Relaxed structures from a DFT study of the aqueous cleavage of the Si-C bond of Si(OH)3-CH2CH2SiH3 (a cluster model of SiC or SiCO) by HF; 3 further explicit waters

They can include metastable forms and fragments. Learned potentials proposed many of the starting structures.

The reactants' complex (2 C, 1 F, 17 H, 6 O and 2 Si atoms, singlet), relaxed in B3LYP-D4 in a continuum of water:
28
pbc="F F F"
O 0.268 -1.432 -0.311
Si -0.219 0.15 -0.481
O -1.796 0.266 -0.859
O -0.024 0.784 1.04
C 0.791 1.045 -1.748
C 2.297 1.129 -1.407
Si 3.302 2.055 -2.693
F -3.569 -1.297 0.225
O -1.843 0.685 3.102
O -2.718 -1.703 2.374
O -0.392 -2.885 1.94
H 0.327 -1.987 -1.104
H -2.475 -0.333 -0.446
H 0.866 0.802 1.423
H 0.64 0.541 -2.72
H 0.361 2.056 -1.866
H 2.45 1.629 -0.435
H 2.73 0.119 -1.301
H 3.189 1.393 -4.021
H 4.741 2.108 -2.319
H 2.806 3.451 -2.836
H -3.164 -1.515 1.295
H -2.504 1.387 2.997
H -1.204 0.815 2.362
H -1.858 -2.209 2.247
H -2.442 -0.8 2.718
H -0.452 -3.825 1.711
H -0.106 -2.431 1.113

The products' complex (2 C, 1 F, 17 H, 6 O and 2 Si atoms, singlet), relaxed in B3LYP-D4 in a continuum of water:
28
pbc="F F F"
O -1.49 2.737 -1.334
Si -0.794 1.463 -2.046
O 0.704 1.214 -1.479
O -1.746 0.154 -1.993
C -0.679 -0.822 1.347
C 0.323 0.142 2
Si 1.927 -0.664 2.536
F -0.662 1.931 -3.591
O -0.63 -2.255 -2.215
O 1.855 -1.243 -1.536
O -2.079 2.632 1.278
H -1.309 2.297 1.765
H 0.307 -2.03 -2.013
H -1.356 -0.759 -2.107
H -0.256 -1.289 0.444
H -1.599 -0.298 1.045
H 0.577 0.96 1.304
H -0.123 0.62 2.891
H 2.613 -1.302 1.376
H 2.862 0.331 3.126
H 1.683 -1.73 3.546
H 2.212 -1.499 -0.669
H -0.967 -1.633 2.036
H -0.62 -2.603 -3.12
H 2.595 -1.337 -2.157
H -1.707 2.689 -0.364
H 1.129 0.321 -1.509
H -2.772 1.973 1.44

An intermediate (2 C, 1 F, 17 H, 6 O and 2 Si atoms, singlet), relaxed in B3LYP-D4 in a continuum of water:
28
pbc="F F F"
O 1.526 0.378 -0.214
Si 0.96 -0.931 -0.859
O -0.008 -0.875 -2.127
O 1.799 -2.296 -0.831
C -1.825 1.223 1.511
C -2.395 0.216 0.5
Si -1.698 -1.497 0.653
F 3.337 0.401 1.328
O 0.384 2.756 -0.946
O -1 1.406 -2.857
O 3.726 -2.305 0.969
H 3.726 -1.363 1.248
H -0.43 0.002 -2.425
H 2.534 -2.378 -0.144
H -2.035 0.917 2.548
H -2.269 2.219 1.359
H -2.235 0.556 -0.537
H -3.489 0.114 0.621
H -2.162 -2.481 -0.345
H -1.682 -2.052 2.024
H -0.171 -1.392 0.396
H 2.532 0.415 0.653
H -0.734 1.324 1.407
H -0.589 2.011 -2.184
H -1.955 1.451 -2.696
H -0.178 3.054 -0.214
H 3.506 -2.807 1.77
H 0.824 1.936 -0.61

An intermediate (2 C, 1 F, 17 H, 6 O and 2 Si atoms, singlet), relaxed in B3LYP-D4 in a continuum of water:
28
pbc="F F F"
O -0.125 3.026 0.396
Si 0.352 1.427 0.504
O -1.373 1.07 -0.322
O -0.213 0.508 1.803
C 1.223 0.561 -0.912
C 1.773 -0.832 -0.52
Si 2.649 -1.705 -1.928
F 1.804 1.822 1.341
O -1.373 -1.968 1.544
O -3.503 1.638 1.189
O -1.799 -1.437 -1.083
H 0.509 3.638 0.797
H -2.166 1.299 0.24
H 0.408 0.484 2.546
H 2.056 1.211 -1.229
H 0.557 0.471 -1.785
H 2.474 -0.751 0.329
H 0.957 -1.49 -0.175
H 3.167 -3.037 -1.509
H 3.798 -0.898 -2.422
H 1.717 -1.914 -3.071
H -1.633 -1.8 -0.176
H -0.931 -1.094 1.682
H -0.698 -2.629 1.758
H -3.305 1.453 2.121
H -3.735 2.58 1.17
H -1.52 0.137 -0.66
H -1.07 -1.771 -1.628

An intermediate (2 C, 1 F, 17 H, 6 O and 2 Si atoms, singlet), relaxed in B3LYP-D4 in a continuum of water:
28
pbc="F F F"
O -0.18 0.581 1.173
Si 0.029 0.149 -0.532
O -0.251 1.802 -0.896
O -1.322 -0.89 -0.442
C 1.768 -0.567 -0.372
C 1.798 -2.11 -0.504
Si 3.525 -2.831 -0.408
F 0.058 -0.142 -2.29
O -2.431 2.745 0.084
O -1.451 2.521 2.416
O -3.654 0.489 -0.059
H -0.058 -0.172 1.767
H -0.2 1.971 -1.849
H -2.85 -0.089 -0.141
H 2.213 -0.271 0.592
H 2.401 -0.118 -1.157
H 1.348 -2.43 -1.46
H 1.188 -2.581 0.287
H 4.168 -2.494 0.892
H 3.514 -4.315 -0.541
H 4.386 -2.281 -1.491
H -1.476 -1.358 -1.277
H -2.135 2.804 1.072
H -1.562 2.447 -0.379
H -0.832 3.222 2.675
H -0.889 1.784 2.024
H -3.027 1.906 0.039
H -4.078 0.229 0.774
